Relaxed structures from a DFT study of gaseous WO2Cl; name: chlorodioxotungsten

They can include metastable forms and fragments. An ion may have rearranged or come apart. Learned potentials proposed many of the starting structures.

The cation of WO2Cl (1 Cl, 2 O and 1 W atoms, charge +1, singlet), relaxed in ωB97X-D3(BJ):
4
pbc="F F F"
W 0.502 0.072 0.195
O 0.662 -0.852 -1.181
O -0.005 1.559 -0.356
Cl -1.159 -0.778 1.342

The anion of WO2Cl (1 Cl, 2 O and 1 W atoms, charge -1, singlet), relaxed in ωB97X-D3(BJ):
4
pbc="F F F"
W 0.051 0.044 -0.087
O 0.85 -0.896 -1.293
O 0.14 1.744 -0.367
Cl -1.042 -0.892 1.748
